Relaxed point defects in Zn3GaAl5S2Se10 (C2)

Each is one defect in a periodic cell, named by the atoms that it adds and removes. Nearby atoms may have rearranged, and its site needn't be the most stable one. Unless it was free, the lattice is the bulk crystal's, which may come from another functional.

Zn in place of one S atom (Al15Ga3S5Se30Zn10, charge +1, atomic moments summing to 0.5 μB), relaxed in r2SCAN+rVV10:
63
Lattice="0 -10.7806 0 -5.2048 -5.3903 -10.3903 10.4429 -5.3903 -5.224" pbc="T T T"
Al 1.68 -16.207 -13.794
Se 6.095 -11.982 -13.786
Zn 4.183 -18.636 -13.419
Ga 4.312 -13.465 -13.008
Se 2.517 -12.058 -12.259
Se 2.688 -17.419 -12.037
Al 0.81 -13.472 -11.286
Se 5.167 -14.884 -11.234
Zn 6.007 -10.084 -11.18
Se -3.535 -9.468 -11.205
Zn 0.96 -8.153 -11.19
Al 3.61 -10.725 -10.52
Se -0.899 -6.643 -10.453
Se 7.739 -12.005 -10.419
Se -0.807 -12.024 -10.327
Zn 6.196 -8.102 -9.658
Se 1.771 -14.9 -9.57
Zn -2.635 -13.529 -9.648
S 1.926 -9.547 -9.626
Al 6.08 -13.475 -9.486
Al -2.573 -8.023 -9.507
Se 4.349 -6.721 -8.86
Se -4.322 -12.027 -8.756
Se 4.37 -12.048 -8.583
Al -0.017 -5.471 -8.572
Al 8.687 -10.807 -8.53
Se 7.034 -14.919 -7.877
Se -1.674 -9.46 -7.854
Zn 2.682 -8.214 -7.857
Ga 2.591 -13.47 -7.785
Se -1.818 -14.878 -7.707
Se 6.892 -9.494 -7.701
Al 5.238 -5.497 -7.069
Se 0.832 -11.999 -7.016
Al -3.436 -10.796 -6.963
Se 9.518 -6.611 -6.999
Se 1.002 -6.683 -6.859
Se 9.637 -12.085 -6.825
Al -0.881 -13.414 -6.061
S 3.466 -9.528 -6.087
Al 7.792 -8.047 -6.063
Se 3.43 -14.934 -6.048
Zn 7.842 -13.507 -6.026
Zn -0.728 -8.114 -6.015
Se 6.01 -12.037 -5.269
Al 10.422 -15.979 -5.227
Al 1.733 -10.593 -5.211
Se 6.113 -6.642 -5.161
Se -2.463 -11.929 -5.106
Se 8.738 -9.524 -4.39
Zn 4.236 -8.105 -4.434
Se 0.035 -4.104 -4.354
S 8.663 -14.93 -4.341
Al 4.362 -13.475 -4.339
S 0.011 -9.499 -4.322
Se 2.511 -6.643 -3.559
Se 2.641 -12.016 -3.425
Se 5.264 -4.111 -2.664
Se 5.094 -9.505 -2.553
Zn 0.874 -8.171 -2.597
Ga 0.865 -2.641 -2.594
Al 3.48 -5.444 -1.803
S 1.714 -9.536 -0.876

Zn in place of one S atom (Al15Ga3S5Se30Zn10, charge +3, atomic moments summing to 0.4 μB), loosely relaxed in r2SCAN+rVV10:
63
Lattice="0 -10.7806 0 -5.2048 -5.3903 -10.3903 10.4429 -5.3903 -5.224" pbc="T T T"
Se 6.043 -12.05 -13.908
Al 1.648 -16.199 -13.771
Zn 4.11 -18.6 -13.46
Ga 4.256 -13.502 -12.99
Se -0.113 -14.853 -12.919
Se 2.545 -11.996 -12.251
Se 2.68 -17.392 -12.014
Zn 6.748 -10.694 -11.972
Al 0.792 -13.428 -11.269
Se 5.133 -14.892 -11.227
Zn 0.944 -8.129 -11.229
Se -0.916 -6.628 -10.476
Al 3.508 -10.759 -10.417
Se 7.818 -12.118 -10.339
Se -0.824 -11.976 -10.325
Zn -2.701 -13.439 -9.747
Se 1.747 -14.867 -9.559
S 1.917 -9.476 -9.604
Al -2.521 -8.086 -9.553
Al 6.041 -13.516 -9.465
Zn 6.247 -7.746 -9.179
Se -4.378 -12.009 -8.783
Se 4.235 -6.609 -8.79
Se 4.4 -12.015 -8.559
Al -0.005 -5.507 -8.594
Al 8.716 -10.759 -8.507
Se 7.002 -14.921 -7.845
Se -1.814 -14.811 -7.753
Ga 2.563 -13.441 -7.774
Se -1.687 -9.48 -7.847
Zn 2.644 -8.193 -7.773
Se 6.856 -9.505 -7.693
Se 0.813 -11.963 -7.012
Al -3.486 -10.793 -6.998
Se 9.483 -6.618 -7.025
Al 5.18 -5.423 -6.973
Se 9.624 -12.067 -6.819
Se 0.974 -6.644 -6.82
S 3.466 -9.531 -6.074
Se 3.378 -14.868 -6.007
Zn 7.814 -13.468 -6.021
Al -0.854 -13.4 -6.026
Zn -0.672 -8.18 -6.03
Al 7.768 -8.026 -6.026
Al 10.364 -15.906 -5.314
Se 5.989 -12.004 -5.264
Al 1.734 -10.589 -5.182
Se -2.511 -11.958 -5.148
Se 6.09 -6.632 -5.125
S 8.625 -14.921 -4.353
Se 8.711 -9.531 -4.384
Zn 4.214 -8.097 -4.419
Al 4.354 -13.431 -4.304
S -0.01 -9.526 -4.305
Se 0.046 -4.093 -4.349
Se 2.49 -6.623 -3.587
Se 2.641 -11.979 -3.384
Se 5.272 -4.109 -2.674
Zn 0.857 -8.145 -2.631
Ga 0.875 -2.617 -2.579
Al 3.473 -5.432 -1.835
S 1.704 -9.52 -0.906
Se 1.65 -4.098 -0.826

Zn in place of one Se atom (Al15Ga3S6Se29Zn10, charge +2), relaxed in r2SCAN+rVV10:
63
Lattice="0 -10.7806 0 -5.2048 -5.3903 -10.3903 10.4429 -5.3903 -5.224" pbc="T T T"
Al 1.717 -16.243 -13.823
Zn 4.353 -18.959 -13.058
Ga 4.344 -13.456 -13.07
Se 2.547 -12.049 -12.259
Se 2.701 -17.443 -12.075
Se 5.164 -14.89 -11.289
Al 0.82 -13.479 -11.307
S 5.208 -9.538 -11.347
Se -3.491 -9.459 -11.227
Zn 0.989 -8.09 -11.167
Se -0.882 -12.045 -10.474
Se 7.753 -12.004 -10.513
Al 3.486 -10.65 -10.508
Se 7.847 -17.383 -10.364
Se -0.722 -6.636 -10.147
Zn 5.998 -8.118 -9.713
Se 1.796 -14.881 -9.56
Zn -2.683 -13.539 -9.643
Al 6.084 -13.462 -9.569
S 1.768 -9.591 -9.556
Al -2.527 -8.016 -9.484
Se -4.413 -12.069 -8.808
Se 4.218 -6.642 -8.83
Se 4.406 -11.977 -8.657
Al 8.623 -10.854 -8.586
Se -4.307 -6.622 -8.617
Al 0.163 -5.436 -8.215
Zn 3.017 -8.504 -7.996
Se 7.012 -14.867 -7.898
Ga 2.601 -13.373 -7.893
Se -1.637 -9.536 -7.869
Se 6.858 -9.469 -7.792
Se -1.784 -14.877 -7.728
Se 9.508 -6.605 -7.055
Al 5.265 -5.478 -7.077
Se 0.809 -11.99 -7.028
Al -3.484 -10.861 -7.049
Se 3.456 -14.841 -6.109
Al -0.961 -13.391 -6.114
S 3.472 -9.543 -6.054
Al 7.799 -8.063 -6.121
Zn 7.893 -13.513 -5.977
Zn 1.368 -5.753 -5.936
Zn -1.163 -8.386 -5.806
Se 6.02 -12.029 -5.32
Al 1.724 -10.64 -5.234
Se 6.131 -6.635 -5.186
S 8.701 -14.936 -4.359
Se 8.738 -9.522 -4.436
Zn 4.331 -8.129 -4.436
Se -0.017 -4.068 -4.37
Al 4.391 -13.415 -4.313
S 0.042 -9.519 -4.31
Se 2.458 -6.684 -3.721
Se 2.647 -11.997 -3.414
Se 5.281 -4.083 -2.681
Se 5.12 -9.531 -2.569
Zn 0.819 -8.191 -2.552
Ga 0.878 -2.618 -2.569
Al 3.458 -5.394 -1.924
Se -0.812 -6.654 -1.634
S 1.736 -9.557 -0.915
Al -0.011 -10.604 -0.023

Zn in place of one Se atom (Al15Ga3S6Se29Zn10, charge +4), loosely relaxed in r2SCAN+rVV10:
63
Lattice="0 -10.7806 0 -5.2048 -5.3903 -10.3903 10.4429 -5.3903 -5.224" pbc="T T T"
Al 5.211 -21.399 -15.597
Se 5.985 -17.43 -14.045
Al 1.76 -16.251 -13.828
Se 6.126 -12.012 -13.801
Ga 4.347 -13.476 -13.065
Zn 4.354 -18.971 -13.049
Se 2.581 -11.99 -12.336
Se 2.729 -17.434 -12.062
Al -1.674 -10.771 -12.134
Al 0.873 -13.393 -11.425
Se 5.143 -14.912 -11.281
S 5.231 -9.544 -11.349
Se -3.545 -9.519 -11.203
Zn 1.072 -8.147 -11.24
Se 7.729 -12.034 -10.513
Al 3.492 -10.644 -10.532
Se -0.89 -6.778 -10.491
Se 7.853 -17.415 -10.391
Se -0.804 -12.081 -10.351
Se 1.827 -14.89 -9.682
Zn -2.766 -13.479 -9.666
Zn 5.998 -8.133 -9.711
Al 6.057 -13.487 -9.566
S 1.761 -9.602 -9.575
Al -2.622 -8.057 -9.465
Al -0.306 -15.768 -9.173
Se 4.208 -6.65 -8.854
Se 4.369 -12.002 -8.675
Al 8.562 -10.944 -8.555
Zn 3.048 -8.541 -8.039
Se 7.025 -14.882 -7.908
Ga 2.531 -13.347 -7.94
Se -1.644 -9.528 -7.86
Se 6.857 -9.483 -7.793
Se -1.876 -14.937 -7.711
Se 0.788 -11.967 -7.062
Al -3.498 -10.864 -7.057
Al 5.328 -5.558 -7.122
Se 9.502 -6.597 -7.036
Se 9.631 -12.055 -6.826
Se 3.527 -14.801 -6.168
Al -0.943 -13.373 -6.174
S 3.463 -9.547 -6.075
Al 7.82 -8.095 -6.116
Zn 7.886 -13.535 -5.972
Zn -1.279 -8.502 -5.715
Se 6.042 -12.017 -5.322
Al 1.731 -10.642 -5.232
Se 6.161 -6.639 -5.192
Zn 1.898 -5.174 -4.876
Zn 4.429 -8.188 -4.503
Se 8.772 -9.539 -4.438
S 8.687 -14.935 -4.345
Al 4.444 -13.391 -4.289
S 0.045 -9.563 -4.281
Se -0.104 -4.021 -4.327
Se 2.651 -12.021 -3.437
Se 2.601 -6.844 -3.436
Se 5.302 -4.137 -2.704
Se 5.151 -9.533 -2.581
Zn 0.724 -8.273 -2.488
Ga 0.89 -2.579 -2.494
S 1.736 -9.587 -0.878

Zn in place of one Se atom (Al15Ga3S6Se29Zn10, charge -2), loosely relaxed in r2SCAN+rVV10:
63
Lattice="0 -10.7806 0 -5.2048 -5.3903 -10.3903 10.4429 -5.3903 -5.224" pbc="T T T"
S 3.531 -20.242 -14.75
Se 3.534 -14.863 -14.747
Se 6.052 -17.449 -13.986
Al 1.668 -16.168 -13.787
Zn 4.332 -18.88 -12.998
Ga 4.322 -13.351 -12.993
Se 0.094 -9.493 -12.999
Se 2.608 -11.827 -12.32
Se 2.628 -17.369 -12.007
Al 1.038 -13.519 -11.366
S 5.211 -9.431 -11.297
S -3.47 -14.886 -11.241
Se 5.153 -14.814 -11.228
Zn 0.891 -8.083 -11.127
Al -5.186 -15.964 -10.366
Se -0.725 -12.095 -10.385
Al 3.524 -10.578 -10.409
Se -1.015 -6.716 -10.419
Zn 1.806 -15.175 -9.829
Zn -2.575 -13.52 -9.57
Zn 5.962 -8.035 -9.617
Al 6.092 -13.343 -9.508
S 1.786 -9.491 -9.535
Al -2.616 -8.135 -9.512
Se 4.203 -6.595 -8.735
Se 4.453 -11.888 -8.608
Al 8.681 -10.813 -8.63
Se -4.286 -6.621 -8.594
Al 0.147 -5.564 -8.597
Ga 2.603 -13.683 -8.093
Se 6.996 -14.857 -7.894
Se -1.703 -9.536 -7.829
Se 6.918 -9.441 -7.763
Zn 2.556 -8.184 -7.764
Se -1.707 -14.923 -7.739
Al 5.196 -16.152 -6.983
Se 0.875 -12.039 -7.001
Al -3.499 -10.831 -6.987
Se 0.884 -6.787 -6.714
Al -0.873 -13.409 -6.131
S 3.447 -9.569 -6.114
Al 7.819 -8.036 -6.086
Zn 7.901 -13.486 -6.03
Se 3.481 -14.855 -5.94
Zn -0.818 -8.226 -5.889
Se 6.057 -12.035 -5.253
Se -2.635 -6.645 -5.264
Al 1.729 -10.674 -5.225
Se 6.139 -6.634 -5.189
Se -2.577 -12.034 -5.145
Zn 4.225 -8.099 -4.527
Se 0.033 -4.074 -4.375
Al 4.417 -13.466 -4.29
S 0.037 -9.604 -4.241
Se 2.523 -6.646 -3.577
Se 2.679 -12.013 -3.377
Se 5.09 -9.415 -2.686
Zn 0.897 -8.176 -2.593
Ga 0.898 -2.667 -2.6
Al 3.536 -5.503 -1.8
Se -0.883 -1.221 -1.762
Se -0.807 -6.652 -1.66
Se 1.663 -4.174 -0.854

Zn in place of one Se atom (Al15Ga3S6Se29Zn10, charge -4), relaxed in r2SCAN+rVV10:
63
Lattice="0 -10.7806 0 -5.2048 -5.3903 -10.3903 10.4429 -5.3903 -5.224" pbc="T T T"
Se 3.558 -14.785 -14.71
Al 1.841 -16.161 -13.879
Zn 4.373 -19.013 -13.063
Se 0.008 -14.907 -12.94
Se 2.732 -17.484 -12.124
Se 2.873 -12.097 -12.035
Ga 5.411 -12.686 -11.949
Al 1.029 -13.527 -11.282
Se 5.179 -15.104 -11.236
S 5.145 -9.442 -11.21
Zn 1.11 -8.197 -11.151
Zn 7.272 -11.505 -10.79
Se -0.798 -6.749 -10.487
Se 7.727 -17.478 -10.444
Se -0.73 -12.104 -10.431
Al 3.653 -10.813 -10.137
Al 6.752 -13.902 -9.781
Zn -2.632 -13.551 -9.681
Al -2.525 -8.133 -9.648
Se 1.728 -14.945 -9.514
S 1.881 -9.577 -9.458
Zn 5.861 -8.017 -9.526
Se -4.281 -6.696 -9.057
Se -4.438 -12.146 -8.918
Se 5.333 -12.136 -8.822
Al 8.417 -10.69 -8.838
Se 4.088 -6.648 -8.62
Al -0.033 -5.498 -8.571
Ga 2.746 -12.862 -8.137
Se -1.753 -9.547 -7.927
Se -1.864 -14.938 -7.755
Se 7.075 -15.144 -7.728
Se 6.825 -9.306 -7.672
Zn 2.441 -8.196 -7.649
Se 9.416 -11.998 -7.088
Al -3.548 -10.909 -7.142
Se 0.591 -11.98 -6.864
Al 5.11 -5.406 -6.908
Se 0.608 -6.826 -6.749
Se 3.389 -14.691 -6.135
Zn 7.849 -13.526 -6.051
Al -0.986 -13.481 -6.034
S 3.365 -9.621 -6.034
Al 7.811 -8.043 -5.963
Zn -1.414 -8.154 -5.771
Se 6.034 -12.044 -5.253
Al 1.587 -10.658 -5.162
Se 6.057 -6.653 -5.08
S 8.766 -14.937 -4.425
Al 4.36 -13.464 -4.355
Zn 4.254 -8.199 -4.417
Se 0.018 -4.096 -4.356
S -0.049 -9.482 -4.277
Se 2.544 -6.636 -3.668
Se 2.644 -12.017 -3.376
Zn 0.771 -8.02 -2.692
Se 5.31 -4.104 -2.673
Ga 0.861 -2.685 -2.608
Al 3.556 -5.508 -1.891
Se -0.959 -1.257 -1.913
S 1.71 -9.406 -1.05
Se 1.72 -4.22 -0.916
Al 0.009 -10.565 -0.229

Zn in place of one Se atom (Al15Ga3S6Se29Zn10, charge +3, atomic moments summing to 0.4 μB), relaxed in r2SCAN+rVV10:
63
Lattice="0 -10.7806 0 -5.2048 -5.3903 -10.3903 10.4429 -5.3903 -5.224" pbc="T T T"
Se 6.012 -17.466 -14.048
Al 1.733 -16.243 -13.828
Se 6.126 -12.009 -13.833
Zn 4.344 -18.966 -13.059
Ga 4.343 -13.466 -13.074
Se 2.554 -12.039 -12.288
Se 2.71 -17.438 -12.074
Al 0.825 -13.454 -11.353
S 5.215 -9.538 -11.352
Se 5.143 -14.904 -11.291
Se -3.506 -9.473 -11.212
Zn 1.025 -8.114 -11.196
Se 7.74 -12.024 -10.524
Al 3.487 -10.649 -10.526
Se 7.833 -17.378 -10.374
Se -0.864 -12.055 -10.438
Se -0.753 -6.675 -10.224
Zn -2.711 -13.524 -9.679
Zn 5.998 -8.127 -9.714
Se 1.837 -14.867 -9.605
Al 6.066 -13.478 -9.576
S 1.764 -9.601 -9.568
Al -2.561 -8.026 -9.467
Se 4.209 -6.649 -8.842
Se 4.405 -11.971 -8.67
Al 8.581 -10.905 -8.577
Al 0.06 -5.289 -8.47
Zn 3.031 -8.528 -8.017
Se 7.023 -14.871 -7.91
Ga 2.587 -13.337 -7.918
Se -1.647 -9.549 -7.869
Se 6.851 -9.479 -7.795
Se -1.831 -14.878 -7.715
Al -3.506 -10.866 -7.065
Se 9.505 -6.612 -7.053
Al 5.304 -5.519 -7.107
Se 0.8 -11.981 -7.04
Se 3.501 -14.815 -6.148
Al -0.97 -13.361 -6.135
S 3.47 -9.548 -6.064
Al 7.807 -8.085 -6.121
Zn 7.887 -13.521 -5.975
Zn -1.249 -8.475 -5.756
Zn 1.587 -5.456 -5.494
Se 6.025 -12.025 -5.321
Al 10.422 -15.999 -5.241
Al 1.729 -10.641 -5.233
Se 6.145 -6.639 -5.193
Zn 4.381 -8.161 -4.464
S 8.69 -14.94 -4.359
Se 8.756 -9.535 -4.441
Al 4.412 -13.402 -4.293
S 0.041 -9.548 -4.296
Se -0.08 -4.032 -4.35
Se 2.513 -6.741 -3.625
Se 2.654 -12.002 -3.416
Se 5.297 -4.102 -2.692
Se 5.124 -9.542 -2.573
Zn 0.776 -8.226 -2.532
Ga 0.895 -2.6 -2.536
Al 3.484 -5.377 -1.864
Se -0.813 -6.658 -1.625
S 1.736 -9.579 -0.915

Zn in place of one Se atom (Al15Ga3S6Se29Zn10, charge -1, atomic moments summing to 0.5 μB), loosely relaxed in r2SCAN+rVV10:
63
Lattice="0 -10.7806 0 -5.2048 -5.3903 -10.3903 10.4429 -5.3903 -5.224" pbc="T T T"
Al 5.236 -21.356 -15.589
S 3.506 -20.27 -14.714
Se 6.013 -17.425 -13.971
Al 1.694 -16.185 -13.8
Se 6.134 -12.015 -13.815
Zn 4.326 -18.897 -12.986
Ga 4.318 -13.386 -12.992
Se 0.116 -9.504 -13.003
Se 2.556 -11.984 -12.182
Se 2.635 -17.356 -11.99
Al 0.885 -13.636 -11.3
S 5.183 -9.458 -11.287
Se 5.171 -14.821 -11.218
Zn 0.915 -8.099 -11.139
Se -1.025 -6.712 -10.495
Se -0.755 -12.111 -10.365
Al 3.502 -10.6 -10.375
Zn 2 -15.202 -9.71
Zn -2.658 -13.49 -9.587
Zn 5.959 -8.036 -9.639
Al 6.122 -13.349 -9.506
S 1.77 -9.493 -9.516
Al -2.622 -8.123 -9.514
Se 4.192 -6.56 -8.752
Al 0.018 -5.522 -8.696
Se 4.494 -11.875 -8.564
Al 8.675 -10.8 -8.621
Ga 2.748 -13.639 -8.009
Se 7.015 -14.867 -7.89
Se -1.731 -14.895 -7.775
Se -1.684 -9.523 -7.849
Se 6.904 -9.426 -7.769
Zn 2.563 -8.163 -7.777
Al 5.212 -16.151 -6.978
Se 0.922 -12.07 -7.023
Al -3.475 -10.829 -6.987
Se 0.891 -6.683 -6.827
Al -0.843 -13.421 -6.136
S 3.457 -9.531 -6.119
Al 7.815 -8.027 -6.095
Zn 7.907 -13.507 -6.009
Zn -0.799 -8.153 -5.951
Se 3.486 -14.86 -5.92
Se 6.061 -12.041 -5.252
Al 1.739 -10.654 -5.251
Se -2.631 -6.621 -5.267
Se -2.556 -12.049 -5.159
Se 6.142 -6.631 -5.175
Zn 4.236 -8.082 -4.51
Se 8.742 -9.475 -4.375
Se 0.045 -4.085 -4.378
Al 4.419 -13.454 -4.269
S 0.04 -9.552 -4.314
Se 2.522 -6.65 -3.578
Se 2.661 -12.004 -3.397
Se 5.077 -9.48 -2.679
Zn 0.874 -8.173 -2.606
Ga 0.893 -2.666 -2.606
Al 3.541 -5.497 -1.812
Se -0.883 -1.215 -1.771
Se -0.816 -6.655 -1.656
S 1.71 -9.492 -0.858
Se 1.674 -4.167 -0.854

Zn in place of one Ga atom (Al15Ga2S6Se30Zn10, charge -1), relaxed in r2SCAN+rVV10:
63
Lattice="0 -10.7806 0 -5.2048 -5.3903 -10.3903 10.4429 -5.3903 -5.224" pbc="T T T"
S 3.534 -20.307 -14.739
Se 6.035 -17.441 -13.978
Al 1.759 -16.206 -13.816
Zn 4.368 -18.958 -13.014
Zn 4.363 -13.436 -13.018
Se -0.037 -14.88 -12.942
Se 2.565 -11.993 -12.199
Se 2.697 -17.447 -12.058
Al 0.872 -13.409 -11.303
S 5.201 -9.529 -11.291
Se 5.203 -14.895 -11.232
Se -3.501 -9.484 -11.223
Zn 0.974 -8.118 -11.18
Se 7.792 -12.037 -10.472
Se -0.886 -6.643 -10.461
Al -5.173 -16.014 -10.372
Se -0.827 -12.04 -10.352
Al 3.463 -10.624 -10.436
Zn 6.013 -8.114 -9.654
Se 1.797 -14.878 -9.584
Zn -2.69 -13.506 -9.625
Al 6.134 -13.484 -9.556
S 1.768 -9.517 -9.516
Al -2.574 -8.02 -9.502
Se 4.278 -6.665 -8.781
Se 4.411 -12.015 -8.632
Al 8.68 -10.845 -8.605
Se -4.273 -6.608 -8.614
Al -0.001 -5.448 -8.593
Se 7.037 -14.883 -7.857
Se -1.668 -9.494 -7.865
Ga 2.632 -13.434 -7.823
Se 6.904 -9.486 -7.78
Zn 2.624 -8.179 -7.805
Se -1.78 -14.882 -7.746
Se 0.846 -12.01 -6.996
Al -3.469 -10.814 -6.994
Se 9.529 -6.618 -7.015
Al 5.255 -5.456 -7.037
Se 0.956 -6.662 -6.836
Al -0.892 -13.446 -6.086
S 3.474 -9.525 -6.082
Al 7.812 -8.089 -6.083
Se 3.443 -14.883 -6.048
Zn 7.92 -13.506 -5.982
Zn -0.791 -8.115 -5.992
Se 6.04 -12.038 -5.275
Al 1.747 -10.598 -5.206
Se 6.142 -6.653 -5.174
Se -2.55 -12.042 -5.147
Se 8.736 -9.512 -4.414
Zn 4.281 -8.115 -4.422
Se 0.055 -4.107 -4.372
Al 4.392 -13.449 -4.331
S 0.026 -9.515 -4.331
Se 2.538 -6.656 -3.584
Se 2.648 -12.019 -3.421
Se 5.282 -4.106 -2.673
Zn 0.874 -8.171 -2.602
Ga 0.859 -2.658 -2.594
Al 3.499 -5.446 -1.827
Se -0.789 -6.665 -1.637
S 1.73 -9.521 -0.899

Zn in place of one Al atom (Al14Ga3S6Se30Zn10, charge -1), relaxed in r2SCAN+rVV10:
63
Lattice="0 -10.7806 0 -5.2048 -5.3903 -10.3903 10.4429 -5.3903 -5.224" pbc="T T T"
S 3.523 -20.31 -14.728
Se 6.039 -17.436 -13.997
Al 1.74 -16.231 -13.786
Zn 4.392 -18.952 -13.02
Ga 4.369 -13.43 -13.015
Se -0.03 -14.872 -12.942
Se 2.586 -12 -12.202
Se 2.712 -17.448 -12.045
Se 5.189 -14.872 -11.253
Al 0.859 -13.438 -11.269
S 5.225 -9.517 -11.294
Se -3.497 -9.496 -11.214
Zn 0.968 -8.114 -11.181
Se 7.804 -12.027 -10.464
Se -0.897 -6.653 -10.466
Al 3.508 -10.593 -10.409
Se 7.865 -17.383 -10.34
Se -0.818 -12.039 -10.348
Zn 6.048 -8.067 -9.669
Se 1.798 -14.873 -9.562
Zn -2.668 -13.549 -9.59
Al 6.148 -13.443 -9.539
S 1.778 -9.521 -9.537
Al -2.551 -8.057 -9.508
Se 4.269 -6.665 -8.78
Se 4.417 -12.008 -8.628
Al 8.726 -10.818 -8.601
Se -4.295 -6.616 -8.604
Al -0.043 -5.428 -8.583
Se 7.023 -14.875 -7.859
Se -1.825 -14.921 -7.768
Ga 2.597 -13.39 -7.794
Se -1.673 -9.491 -7.844
Se 6.916 -9.484 -7.776
Zn 2.612 -8.177 -7.8
Al 5.236 -16.227 -7.04
Se 0.854 -11.97 -7.028
Al -3.442 -10.868 -6.989
Se 9.537 -6.624 -7.023
Se 0.952 -6.659 -6.849
Zn -0.908 -13.444 -6.088
S 3.486 -9.515 -6.085
Al 7.798 -8.05 -6.116
Se 3.443 -14.873 -6.048
Zn 7.91 -13.506 -5.982
Zn -0.776 -8.108 -5.975
Se 6.041 -12.032 -5.261
Al 1.748 -10.619 -5.245
Se 6.141 -6.637 -5.169
Se 8.742 -9.487 -4.392
Zn 4.274 -8.11 -4.432
Al 4.375 -13.446 -4.324
S 0.044 -9.516 -4.332
Se 0.077 -4.129 -4.348
Se 2.54 -6.663 -3.579
Se 2.645 -12.013 -3.419
Se 5.283 -4.106 -2.67
Zn 0.871 -8.176 -2.603
Ga 0.864 -2.692 -2.622
Al 3.5 -5.456 -1.824
Se -0.794 -6.673 -1.618
S 1.722 -9.529 -0.894
Al 0.003 -10.608 -0.014

Ga in place of one S atom (Al15Ga4S5Se30Zn9, charge +1), relaxed in r2SCAN+rVV10:
63
Lattice="0 -10.7806 0 -5.2048 -5.3903 -10.3903 10.4429 -5.3903 -5.224" pbc="T T T"
Al 1.666 -16.203 -13.795
Se 6.088 -11.975 -13.801
Zn 4.152 -18.593 -13.474
Ga 4.319 -13.467 -13.014
Se 2.473 -12.097 -12.299
Se 2.681 -17.413 -12.04
Al 0.781 -13.497 -11.293
Se 5.16 -14.875 -11.23
Se -3.545 -9.471 -11.212
Zn 0.959 -8.158 -11.189
Ga 5.886 -9.938 -10.961
Al 3.536 -10.825 -10.546
Se -0.902 -6.641 -10.468
Se 7.667 -11.942 -10.411
Se -0.811 -12.021 -10.333
Se 1.779 -14.907 -9.584
Zn -2.631 -13.532 -9.65
S 1.908 -9.564 -9.637
Zn 6.373 -7.986 -9.614
Al 6.051 -13.462 -9.476
Al -2.59 -8.006 -9.529
Se 4.393 -6.727 -8.872
Se -4.307 -12.032 -8.725
Se 4.323 -12.068 -8.572
Al -0.011 -5.466 -8.593
Al 8.665 -10.785 -8.514
Se 7.023 -14.904 -7.877
Se -1.686 -9.429 -7.869
Zn 2.701 -8.225 -7.895
Ga 2.568 -13.497 -7.768
Se -1.801 -14.876 -7.724
Se 6.887 -9.468 -7.657
Al 5.229 -5.491 -7.067
Se 0.828 -12 -7.025
Se 9.51 -6.607 -6.999
Al -3.429 -10.77 -6.949
Se 1.025 -6.672 -6.886
Se 9.629 -12.079 -6.83
Al -0.898 -13.398 -6.074
S 3.466 -9.518 -6.097
Zn -0.701 -8.097 -6.055
Se 3.415 -14.949 -6.033
Zn 7.833 -13.5 -6.032
Al 7.797 -8.032 -6.028
Se 5.998 -12.038 -5.27
Al 10.419 -15.974 -5.232
Al 1.726 -10.579 -5.228
Se 6.106 -6.627 -5.153
Se -2.361 -11.809 -5.091
Se 8.74 -9.533 -4.382
Zn 4.228 -8.096 -4.438
Se 0.006 -4.095 -4.36
S 8.655 -14.926 -4.349
Al 4.344 -13.47 -4.339
S 0.02 -9.454 -4.339
Se 2.506 -6.63 -3.562
Se 2.616 -12.009 -3.436
Se 5.26 -4.101 -2.668
Se 5.063 -9.522 -2.564
Zn 0.875 -8.153 -2.599
Ga 0.85 -2.646 -2.599
Al 3.478 -5.436 -1.809
S 1.705 -9.524 -0.882

Ga in place of one S atom (Al15Ga4S5Se30Zn9, charge +3), relaxed in r2SCAN+rVV10:
63
Lattice="0 -10.7806 0 -5.2048 -5.3903 -10.3903 10.4429 -5.3903 -5.224" pbc="T T T"
Al 1.683 -16.209 -13.784
Se 6.089 -12.023 -13.849
Zn 4.14 -18.622 -13.47
Ga 4.318 -13.506 -13.013
Se -0.093 -14.877 -12.939
Se 2.561 -12.018 -12.256
Se 2.701 -17.416 -12.027
Ga 6.297 -10.33 -11.712
Al 0.794 -13.466 -11.276
Se 5.145 -14.91 -11.233
Se -3.541 -9.492 -11.21
Zn 0.933 -8.119 -11.249
Se -0.914 -6.634 -10.469
Se 7.799 -12.078 -10.423
Se -0.804 -12.004 -10.327
Al 3.355 -10.854 -10.343
Zn -2.664 -13.488 -9.715
S 1.899 -9.444 -9.586
Se 1.745 -14.887 -9.548
Al 6.096 -13.519 -9.503
Al -2.526 -8.08 -9.534
Zn 6.264 -7.781 -9.204
Se -4.352 -12.03 -8.792
Se 4.263 -6.628 -8.804
Se 4.419 -12.029 -8.572
Al 8.726 -10.802 -8.552
Al -0.03 -5.514 -8.574
Se 7.03 -14.92 -7.863
Se -1.666 -9.496 -7.856
Ga 2.575 -13.473 -7.762
Se -1.851 -14.857 -7.716
Se 6.878 -9.532 -7.71
Zn 2.667 -8.173 -7.745
Se 0.829 -11.989 -7.015
Al -3.469 -10.804 -7.009
Se 9.503 -6.626 -7.024
Al 5.212 -5.43 -6.997
Se 0.976 -6.65 -6.814
S 3.481 -9.548 -6.08
Se 3.407 -14.892 -6.008
Zn 7.846 -13.486 -6.027
Al -0.848 -13.43 -6.041
Zn -0.682 -8.182 -6.031
Al 7.794 -8.047 -6.05
Al 10.402 -15.949 -5.291
Se 6.015 -12.027 -5.265
Se -2.499 -11.978 -5.16
Al 1.743 -10.6 -5.186
Se 6.113 -6.65 -5.151
S 8.651 -14.944 -4.359
Se 8.742 -9.535 -4.394
Zn 4.232 -8.109 -4.43
Se 0.066 -4.104 -4.352
Al 4.37 -13.445 -4.305
S 0.001 -9.532 -4.312
Se 2.511 -6.641 -3.583
Se 2.654 -11.995 -3.395
Se 5.283 -4.126 -2.673
Zn 0.881 -8.168 -2.624
Ga 0.885 -2.631 -2.581
Al 3.479 -5.446 -1.826
Se -0.802 -6.689 -1.618
S 1.724 -9.539 -0.901
